Relaxed point defects in Al2SiO5 (P-1)

Each is one defect in a periodic cell, named by the atoms that it adds and removes. Nearby atoms may have rearranged, and its site needn't be the most stable one. Unless it was free, the lattice is the bulk crystal's, which may come from another functional.

One interstitial F atom (Al24FO60Si12, charge +1), loosely relaxed in r2SCAN:
97
Lattice="-1.0922 7.853 -5.4576 8.2008 0.3099 -5.4585 -3.885 -7.2421 -5.4608" pbc="T T T"
O 2.43 -0.254 -14.614
O 0.419 0.547 -12.98
O 4.228 -2.01 -12.89
Al 2.507 3.656 -12.764
O 2.947 1.873 -12.718
Si 4.461 1.223 -12.519
O 0.811 3.034 -12.019
Si 5.984 5.751 -11.973
O 2.969 -4.452 -11.939
Si 1.044 -1.803 -11.93
Al 1.421 1.308 -11.67
O 1.898 -0.464 -11.495
O -2.719 0.182 -11.273
O 4.42 0.181 -11.263
Al 5.005 -1.612 -11.197
O 3.193 4.098 -11.134
Al 1.435 -4.659 -10.807
O 1.209 -2.816 -10.65
O 6.108 4.766 -10.681
Al -0.669 2.898 -10.63
O -0.04 1.155 -10.491
O 4.644 -5.827 -10.24
O 2.522 1.723 -10.182
Al -4.159 -0.021 -10.045
Al 3.016 -0.03 -10.004
O 3.542 -1.798 -9.91
Si 3.344 3.107 -9.849
O -0.077 -4.765 -9.644
O -1.163 -1.165 -9.576
O 5.964 -1.18 -9.596
O -2.253 2.652 -9.587
O 4.9 2.664 -9.598
O 3.781 6.369 -9.632
Si 4.832 7.607 -9.46
Si -0.127 0.079 -9.278
F 2.333 -4.178 -9.046
Al 1.932 -2.277 -8.97
O 1.371 -0.567 -9.047
O 0.117 3.33 -8.956
Al -0.244 5.174 -8.959
Al 6.875 5.193 -8.97
O -2.192 -3.663 -8.571
O 4.887 -3.707 -8.575
O 2.756 3.887 -8.563
O 1.347 -6.293 -8.547
Al -2.498 -1.709 -8.423
Al 4.654 -1.75 -8.42
O -3.279 0.107 -8.387
O 3.87 0.081 -8.372
Al 2.482 5.823 -8.403
O -0.627 0.89 -7.97
O 6.532 0.906 -8.041
Al -1.378 2.721 -7.961
Al 5.784 2.727 -8.005
Al 0.633 -4.702 -7.945
O 0.552 -2.868 -7.829
O -1.667 4.655 -7.827
O 5.49 4.688 -7.803
Al -3.608 -4.164 -7.434
O 3.136 -2.384 -7.443
Al 1.334 3.383 -7.43
O 0.972 5.232 -7.441
O 1.879 1.601 -7.288
Si -1.59 -6.636 -7.07
Si 3.357 0.922 -7.086
O 4.4 2.185 -6.874
O -0.55 -5.383 -6.781
O -1.6 -1.67 -6.806
O 5.502 -1.679 -6.802
O -2.716 2.174 -6.798
O 3.342 5.773 -6.746
Si -0.043 -2.085 -6.498
O -0.275 2.789 -6.454
Al 0.293 1.031 -6.356
Al 7.44 1.022 -6.42
O 0.785 -0.717 -6.173
O -1.381 6.818 -6.205
O 3.322 -0.114 -5.825
O -2.849 -3.761 -5.709
Al 3.9 -1.904 -5.732
O 2.061 3.792 -5.72
Al 1.747 5.628 -5.73
O 5.997 0.805 -5.273
O 0.101 -3.116 -5.248
Al -1.717 2.615 -5.207
O -1.132 0.815 -5.128
O 1.425 1.413 -4.758
Al 1.893 -0.333 -4.564
O 2.459 -2.088 -4.48
O 0.286 5.466 -4.474
Si -2.719 -4.772 -4.438
Si 2.212 2.813 -4.447
Si -1.191 -0.239 -3.885
O 0.294 -0.913 -3.666
O -0.94 3.037 -3.511
O 2.79 -0.201 -2.924
O 0.822 1.297 -1.838

One interstitial F atom (Al24FO60Si12, charge +3), loosely relaxed in r2SCAN:
97
Lattice="-1.0922 7.853 -5.4576 8.2008 0.3099 -5.4585 -3.885 -7.2421 -5.4608" pbc="T T T"
O 2.495 -0.308 -14.548
O 0.496 1.15 -13.444
O 4.284 -2.05 -12.909
O 2.947 1.908 -12.743
Si 4.411 1.382 -12.374
O 2.981 -4.497 -11.906
Si 1.033 -1.853 -11.947
O 0.829 3.04 -11.891
Si 5.94 5.74 -11.925
Al 1.387 1.274 -11.825
O 1.853 -0.461 -11.612
O 4.431 0.161 -11.351
O -2.746 0.117 -11.28
Al 5.033 -1.629 -11.208
O 3.198 4.06 -11.159
O 1.163 -2.847 -10.663
Al -0.546 2.893 -10.688
O 6.172 4.733 -10.669
Al 1.515 -4.695 -10.649
O -0.031 1.076 -10.491
O 4.603 -5.89 -10.235
Al -4.239 -0.12 -10.174
O 2.535 1.667 -10.242
O 3.579 -1.82 -9.965
Al 3.002 -0.08 -10.031
Si 5.236 -4.454 -9.923
O -3.54 -1.774 -9.856
Si 3.333 3.065 -9.874
O -0.047 -4.965 -9.588
O -1.147 -1.247 -9.571
O 5.971 -1.196 -9.606
O 4.897 2.628 -9.589
O -2.376 2.651 -9.576
O 3.823 6.324 -9.571
Si -0.006 -0.112 -9.407
Si 4.854 7.58 -9.307
O 1.453 -0.693 -9.113
Al 1.955 -2.457 -8.962
O -2.144 1.192 -8.981
Al -0.221 5.165 -8.953
O 2.309 -4.28 -8.942
O 0.029 3.239 -8.929
Al 6.892 5.152 -8.916
O -2.164 -3.816 -8.556
O 4.893 -3.692 -8.56
O 2.745 3.818 -8.563
O -3.24 0.489 -8.501
Al -2.366 -2.04 -8.438
Al 4.633 -1.716 -8.418
O 3.878 0.071 -8.389
Al 2.495 5.768 -8.406
Al 0.809 -4.896 -7.966
O 6.519 0.864 -8.021
Al 5.744 2.689 -7.953
F -0.361 0.503 -7.905
O 0.527 -2.946 -7.794
Al -1.427 2.949 -7.85
O 5.492 4.626 -7.8
O -1.685 4.704 -7.811
Al -3.63 -4.262 -7.433
Al 3.479 -4.169 -7.385
O 3.142 -2.35 -7.433
Al 1.38 3.301 -7.412
O 0.976 5.139 -7.424
O 1.894 1.528 -7.261
Si -1.57 -6.67 -7.064
Si 3.4 0.87 -7.057
O -0.496 -5.454 -6.751
O -1.581 -1.711 -6.822
O 5.492 -1.688 -6.785
O 4.432 2.125 -6.789
O 3.35 5.83 -6.769
O -2.691 2.238 -6.739
Si -0.019 -2.158 -6.476
O -0.266 2.667 -6.488
Al 7.377 0.979 -6.402
Al 0.396 0.974 -6.214
O -1.41 6.792 -6.188
O 0.804 -0.793 -6.11
O 3.338 -0.17 -5.801
Al 1.756 5.58 -5.751
O -2.849 -3.793 -5.728
Al 3.927 -1.946 -5.72
O 2.096 3.729 -5.68
O 0.057 -3.175 -5.184
O -1.116 0.776 -5.115
O 5.995 0.76 -5.113
Al -1.689 2.57 -5.124
O 1.442 1.337 -4.725
O 2.471 -2.161 -4.454
Al 1.939 -0.404 -4.531
Si 2.292 2.699 -4.435
Si -1.173 -0.28 -3.859
O 0.313 -0.94 -3.625
O -0.933 2.99 -3.475
O 2.815 -0.259 -2.903
O 0.822 1.232 -1.806

One interstitial F atom (Al24FO60Si12, atomic moments summing to 0.9 μB), loosely relaxed in r2SCAN:
97
Lattice="-1.0922 7.853 -5.4576 8.2008 0.3099 -5.4585 -3.885 -7.2421 -5.4608" pbc="T T T"
O 2.471 -0.282 -14.742
O 0.86 0.25 -13.078
O 4.225 -2 -12.879
O 2.985 1.887 -12.713
Si 4.481 1.221 -12.514
O 0.807 2.983 -12.056
Si 1.04 -1.704 -11.965
Si 5.994 5.764 -11.98
O 2.968 -4.441 -11.937
Al 1.441 1.255 -11.732
O 1.974 -0.483 -11.361
O -2.724 0.186 -11.255
Al 5.001 -1.607 -11.186
O 4.45 0.193 -11.246
O 3.186 4.097 -11.131
Al 1.439 -4.656 -10.771
O 1.221 -2.779 -10.692
O 6.121 4.754 -10.709
Al -0.664 2.875 -10.642
O -0.037 1.116 -10.543
O 4.666 -5.823 -10.239
O 2.522 1.729 -10.178
Al -4.166 -0.026 -10.052
Al 3.039 -0.011 -9.961
O 3.564 -1.793 -9.881
Si 3.338 3.11 -9.846
O -0.116 -4.634 -9.678
O -1.158 -1.172 -9.568
O 5.965 -1.176 -9.585
O -2.245 2.652 -9.583
O 4.897 2.677 -9.59
O 3.77 6.354 -9.63
Si -0.118 0.069 -9.289
Si 4.797 7.642 -9.298
F 2.355 -4.17 -9.064
Al 1.924 -2.283 -9.003
O 1.368 -0.567 -8.992
O 0.121 3.318 -8.969
Al -0.245 5.172 -8.967
Al 6.862 5.216 -8.995
O 1.004 -6.272 -8.684
O -2.227 -3.66 -8.565
O 4.9 -3.71 -8.564
O 2.751 3.885 -8.557
Al 4.658 -1.76 -8.404
Al -2.502 -1.71 -8.419
O -3.267 0.1 -8.38
Al 2.478 5.831 -8.406
O 3.882 0.091 -8.346
Al 0.593 -4.742 -7.954
O -0.62 0.9 -7.991
O 6.523 0.921 -8.04
Al -1.375 2.726 -7.965
Al 5.772 2.764 -7.987
O 0.564 -2.888 -7.822
O -1.669 4.648 -7.837
O 5.486 4.724 -7.815
O 0.953 5.222 -7.455
Al -3.631 -4.157 -7.419
O 3.142 -2.386 -7.433
Al 1.329 3.384 -7.435
Al 3.59 -4.197 -7.304
O 1.883 1.604 -7.28
Si -1.621 -6.634 -7.056
Si 3.364 0.932 -7.062
O 4.407 2.189 -6.854
O -0.597 -5.37 -6.751
O -1.593 -1.677 -6.803
O 5.51 -1.675 -6.802
O -2.699 2.172 -6.796
O 3.298 5.784 -6.73
Si -0.033 -2.096 -6.504
O -0.276 2.78 -6.462
Al 0.292 1.026 -6.364
Al 7.414 1.019 -6.397
O -1.351 6.824 -6.278
O 0.781 -0.718 -6.176
O 3.315 -0.106 -5.809
O -2.852 -3.752 -5.697
Al 3.923 -1.893 -5.713
O 2.007 3.797 -5.731
Al 1.734 5.629 -5.735
O 0.111 -3.129 -5.255
O 6.04 0.816 -5.204
Al -1.716 2.617 -5.205
O -1.132 0.82 -5.126
O 1.418 1.416 -4.752
Al 1.886 -0.334 -4.557
O 2.447 -2.09 -4.486
Si 2.175 2.836 -4.453
O 0.303 5.461 -4.479
Si -2.712 -4.77 -4.432
Si -1.197 -0.231 -3.877
O 0.28 -0.918 -3.682
O -0.952 3.054 -3.51
O 2.715 -0.237 -2.893
O 0.798 1.305 -1.834

One interstitial F atom (Al24FO60Si12, charge +2, atomic moments summing to 0.9 μB), loosely relaxed in r2SCAN:
97
Lattice="-1.0922 7.853 -5.4576 8.2008 0.3099 -5.4585 -3.885 -7.2421 -5.4608" pbc="T T T"
O 2.412 -0.259 -14.622
O 4.229 -2.005 -12.895
O 0.496 0.528 -12.946
Al 2.525 3.653 -12.766
O 2.942 1.867 -12.692
Si 4.466 1.221 -12.51
O 0.813 3.024 -12.044
Si 5.983 5.742 -11.98
O 2.966 -4.443 -11.936
Si 1.062 -1.79 -11.933
Al 1.456 1.369 -11.57
O 1.896 -0.435 -11.506
O -2.731 0.186 -11.278
O 4.42 0.181 -11.253
Al 5.01 -1.612 -11.199
O 3.182 4.092 -11.127
Al 1.431 -4.632 -10.814
O 1.189 -2.8 -10.65
O 6.112 4.767 -10.682
Al -0.704 2.902 -10.621
O -0.042 1.166 -10.493
O 4.63 -5.827 -10.246
O 2.539 1.732 -10.133
Al -4.157 -0.013 -10.043
Al 3.04 -0.025 -9.981
O 3.534 -1.801 -9.911
Si 3.362 3.124 -9.83
O -0.06 -4.81 -9.626
O -1.166 -1.153 -9.586
O 5.964 -1.18 -9.595
O -2.263 2.646 -9.586
O 4.911 2.672 -9.594
O 3.771 6.332 -9.646
Si 4.842 7.534 -9.607
Si -0.13 0.084 -9.275
O 1.373 -0.557 -9.059
F 2.3 -4.232 -9.047
Al 1.93 -2.267 -8.966
O 0.112 3.333 -8.96
Al -0.259 5.172 -8.967
Al 6.887 5.183 -8.974
O -2.179 -3.656 -8.577
O 4.88 -3.712 -8.58
O 1.316 -6.453 -8.505
O 2.763 3.903 -8.547
Al 4.658 -1.75 -8.421
Al -2.495 -1.701 -8.423
O -3.29 0.11 -8.386
O 3.878 0.072 -8.356
Al 2.449 5.799 -8.424
O -0.628 0.894 -7.969
O 6.532 0.909 -8.038
Al -1.38 2.719 -7.958
Al 5.791 2.721 -8.004
Al 0.633 -4.681 -7.937
O 0.551 -2.859 -7.834
O -1.671 4.652 -7.834
O 5.491 4.698 -7.802
O 3.13 -2.397 -7.452
Al -3.601 -4.154 -7.442
Al 1.331 3.378 -7.426
O 0.971 5.23 -7.433
O 1.881 1.601 -7.285
Si -1.602 -6.637 -7.078
Si 3.358 0.922 -7.077
O 4.399 2.189 -6.871
O -0.54 -5.401 -6.789
O -1.601 -1.661 -6.809
O 5.496 -1.686 -6.795
O -2.716 2.175 -6.794
O 3.354 5.859 -6.772
Si -0.046 -2.078 -6.499
O -0.266 2.795 -6.452
Al 0.294 1.033 -6.355
Al 7.451 1.037 -6.432
O 0.788 -0.715 -6.175
O -1.406 6.824 -6.195
Al 3.866 -1.921 -5.753
O 3.325 -0.119 -5.817
O -2.847 -3.761 -5.715
O 2.104 3.808 -5.724
Al 1.727 5.636 -5.726
O 0.093 -3.118 -5.256
O 5.98 0.832 -5.276
Al -1.708 2.615 -5.206
O -1.129 0.818 -5.127
O 1.432 1.42 -4.758
Al 1.883 -0.33 -4.567
O 2.444 -2.092 -4.487
O 0.283 5.471 -4.477
Si -2.727 -4.772 -4.444
Si 2.226 2.814 -4.448
Si -1.192 -0.237 -3.885
O 0.294 -0.911 -3.662
O -0.933 3.037 -3.508
O 2.801 -0.207 -2.925
O 0.821 1.304 -1.85

One interstitial F atom (Al56FO140Si28, charge -1), loosely relaxed in r2SCAN:
225
Lattice="-2.8104 -6.9352 -10.9198 -0.0177 8.1599 -10.9166 10.3675 -7.2362 -5.4598" pbc="T T T"
Al 4.001 -3.945 -24.33
Al 6.723 -3.285 -23.781
O 7.179 -5.083 -23.464
O 5.069 -3.872 -22.8
Al 5.634 -5.637 -22.688
O 6.117 -7.386 -22.514
O 7.481 -2.869 -22.062
Al -0.013 -1.032 -22.107
Al 3.63 -4.05 -21.562
O 3.264 -2.209 -21.582
O 4.213 -5.847 -21.468
O 6.751 -5.247 -21.033
Al 7.274 -6.982 -20.94
Al -2.022 0.549 -20.94
O 7.821 -8.749 -20.844
Si 7.615 -3.879 -20.781
O 5.649 -1.204 -20.843
O 2.048 -4.314 -20.499
O 0.96 -0.601 -20.511
Si 4.18 -6.9 -20.221
Si 2 0.648 -20.244
O 5.663 -7.572 -20.006
O 3.489 -0.021 -20.018
Al 6.214 -9.342 -19.873
O 4.407 -3.637 -19.861
Al 4.035 -1.793 -19.87
O -0.081 -3.104 -19.494
O 7.046 -3.073 -19.48
F -1.622 2.533 -19.432
O 8.157 -6.871 -19.284
Al -0.372 -1.189 -19.334
Al 6.753 -1.147 -19.33
O -1.143 0.465 -19.212
O 3.699 -6.074 -18.909
Al 2.927 -4.248 -18.876
O 1.526 1.473 -18.928
O 2.637 -2.31 -18.716
Al 7.825 -11.145 -18.326
O 7.443 -9.299 -18.347
Al 5.647 -3.594 -18.337
O -1.868 -1.807 -18.337
O 5.266 -1.75 -18.34
O 6.189 -5.367 -18.178
Si 7.675 -6.048 -17.972
Si -1.619 1.522 -18.017
O 1.601 -4.806 -17.71
O 8.726 -4.809 -17.699
O 0.511 -1.112 -17.704
O 7.629 -1.083 -17.708
O -0.478 2.687 -17.586
O 6.186 -11.737 -17.388
Si 4.24 -9.071 -17.409
O 4.028 -4.187 -17.361
Si 2.069 -1.526 -17.405
Si 9.19 -1.531 -17.411
Al 4.591 -5.942 -17.27
Al 2.423 1.602 -17.277
O 5.059 -7.686 -17.08
O 10.019 -0.16 -17.105
O 2.901 -0.146 -17.081
O 7.613 -7.096 -16.725
Al -1.094 -1.323 -16.655
O -1.688 0.458 -16.723
O 5.45 0.452 -16.729
Al 8.208 -8.904 -16.638
O -0.718 -3.183 -16.621
O 6.408 -3.177 -16.618
Al 6.047 -1.334 -16.644
O 4.37 -10.072 -16.129
Al 2.567 -4.366 -16.106
O 2.212 -2.527 -16.127
O 9.312 -2.525 -16.124
Al 0.423 3.168 -16.081
O 3.158 -6.154 -16.025
O 1.038 1.384 -15.993
O 8.113 1.391 -16.027
O 5.704 -5.552 -15.667
O 3.56 1.99 -15.674
Al 6.179 -7.295 -15.483
Al 4.019 0.244 -15.481
O 6.723 -9.033 -15.397
O 4.587 -1.511 -15.387
Si -0.586 -4.179 -15.342
Si 6.54 -4.177 -15.338
Si 4.384 3.37 -15.342
O 2.05 -8.443 -15.047
O 0.977 -4.623 -15.049
O 8.097 -4.624 -15.036
O -0.114 -0.898 -15.039
O 7.01 -0.89 -15.039
O -1.193 2.923 -15.011
O 5.941 2.929 -15.039
Si 3.1 -7.205 -14.777
Si 0.943 0.331 -14.761
Si 8.06 0.356 -14.769
O 4.582 -7.876 -14.559
O 2.431 -0.34 -14.55
O 9.551 -0.315 -14.566
O 5.504 -11.5 -14.397
Al 5.138 -9.65 -14.41
O 3.345 -3.951 -14.411
Al 2.973 -2.107 -14.416
O 1.174 3.594 -14.395
O 8.072 -10.798 -14.099
O -1.15 -3.387 -14.038
O 5.973 -3.392 -14.03
O 3.807 4.154 -14.036
Al 7.832 -8.978 -13.877
Al -1.44 -1.454 -13.873
Al 5.687 -1.448 -13.873
O -0.04 -7.184 -13.844
O 7.074 -7.163 -13.832
O 4.911 0.374 -13.835
O 2.627 -6.383 -13.46
Al 1.856 -4.555 -13.43
Al 8.977 -4.554 -13.415
O 0.461 1.158 -13.448
O 7.574 1.167 -13.449
Al -0.316 2.985 -13.404
O 3.724 -10.159 -13.263
O 1.569 -2.61 -13.27
O 8.687 -2.61 -13.259
O -0.608 4.919 -13.258
O 6.34 -9.589 -12.863
Al 4.573 -3.904 -12.877
O 4.202 -2.06 -12.886
Al 2.405 3.644 -12.88
O 2.034 5.486 -12.889
O -1.997 -5.682 -12.839
O 5.116 -5.675 -12.731
O 2.946 1.872 -12.736
Si -0.524 -6.342 -12.536
Si 6.601 -6.347 -12.513
Si 4.43 1.196 -12.521
O 1.6 -8.935 -12.258
O 0.541 -5.112 -12.279
O 8.723 -8.926 -12.242
O 7.654 -5.111 -12.245
O -0.56 -1.388 -12.25
O 6.557 -1.389 -12.248
O 5.475 2.435 -12.248
Si 3.159 -9.376 -11.953
Si 1.005 -1.815 -11.964
O 2.964 -4.492 -11.914
Si 8.119 -1.829 -11.946
O 0.789 3.052 -11.894
Al 3.517 -6.253 -11.816
Al 1.351 1.299 -11.809
O 3.99 -7.998 -11.62
O 1.835 -0.437 -11.629
O -0.575 -7.399 -11.282
O 6.54 -7.394 -11.262
O 4.377 0.148 -11.271
Al 7.13 -9.189 -11.185
O -1.8 -3.5 -11.161
O 5.336 -3.484 -11.161
Al 4.972 -1.64 -11.184
O 3.175 4.057 -11.168
Al 1.52 -4.641 -10.665
O 1.185 -2.793 -10.687
O 8.248 -2.831 -10.668
O 2.095 -6.456 -10.572
O 9.213 -6.462 -10.568
Al 8.622 -4.669 -10.642
O -0.077 1.087 -10.561
Al -0.678 2.873 -10.641
O -2.499 -5.878 -10.44
O 4.637 -5.861 -10.214
O 2.474 1.683 -10.217
Al 5.106 -7.608 -10.018
Al 2.945 -0.062 -10.024
O 1.335 5.7 -9.96
Si 5.467 -4.483 -9.88
O 3.519 -1.811 -9.926
Si 3.301 3.059 -9.886
Si -1.658 -4.525 -9.847
O 0.002 -4.79 -9.682
O 8.095 -8.75 -9.582
O 7.026 -4.928 -9.585
O -1.199 -1.189 -9.584
O 5.938 -1.2 -9.58
Si 9.151 -7.515 -9.323
Si -0.138 0.034 -9.315
O 1.351 -0.637 -9.1
O 9.389 -4.251 -8.952
Al 1.895 -2.413 -8.953
Al -0.268 5.137 -8.953
O 2.294 -4.244 -8.941
O 0.087 3.283 -8.948
O 4.909 -3.696 -8.569
O 6.002 -7.481 -8.377
Al 4.615 -1.757 -8.413
O 3.839 0.073 -8.378
O 8.665 -6.691 -8.014
Al 0.775 -4.859 -7.964
Al 7.903 -4.856 -7.963
O -0.615 0.853 -7.996
O 0.491 -2.922 -7.792
O 7.615 -2.914 -7.802
Al 3.496 -4.21 -7.42
O 3.132 -2.358 -7.424
Al 1.324 3.322 -7.41
O 4.044 -5.987 -7.278
O 1.872 1.555 -7.276
Si 5.529 -6.656 -7.061
Si 3.36 0.889 -7.06
O 6.579 -5.419 -6.792
O 5.49 -1.69 -6.79
Si -0.087 -2.144 -6.483
Al 9.578 -6.567 -6.397
O 1.91 -4.798 -6.446
Al 0.276 0.978 -6.352
O -0.289 2.733 -6.441
O 0.749 -0.765 -6.159
O 3.303 -0.16 -5.812
O 4.274 -3.789 -5.705
Al 3.897 -1.95 -5.729
Al 7.559 -4.981 -5.189
O 0.057 -3.139 -5.199
O 1.401 1.373 -4.763
Al 1.871 -0.372 -4.562
O 2.433 -2.13 -4.477
O 0.269 -0.95 -3.646
Al 0.813 -2.721 -3.491
Al 3.533 -2.063 -2.961
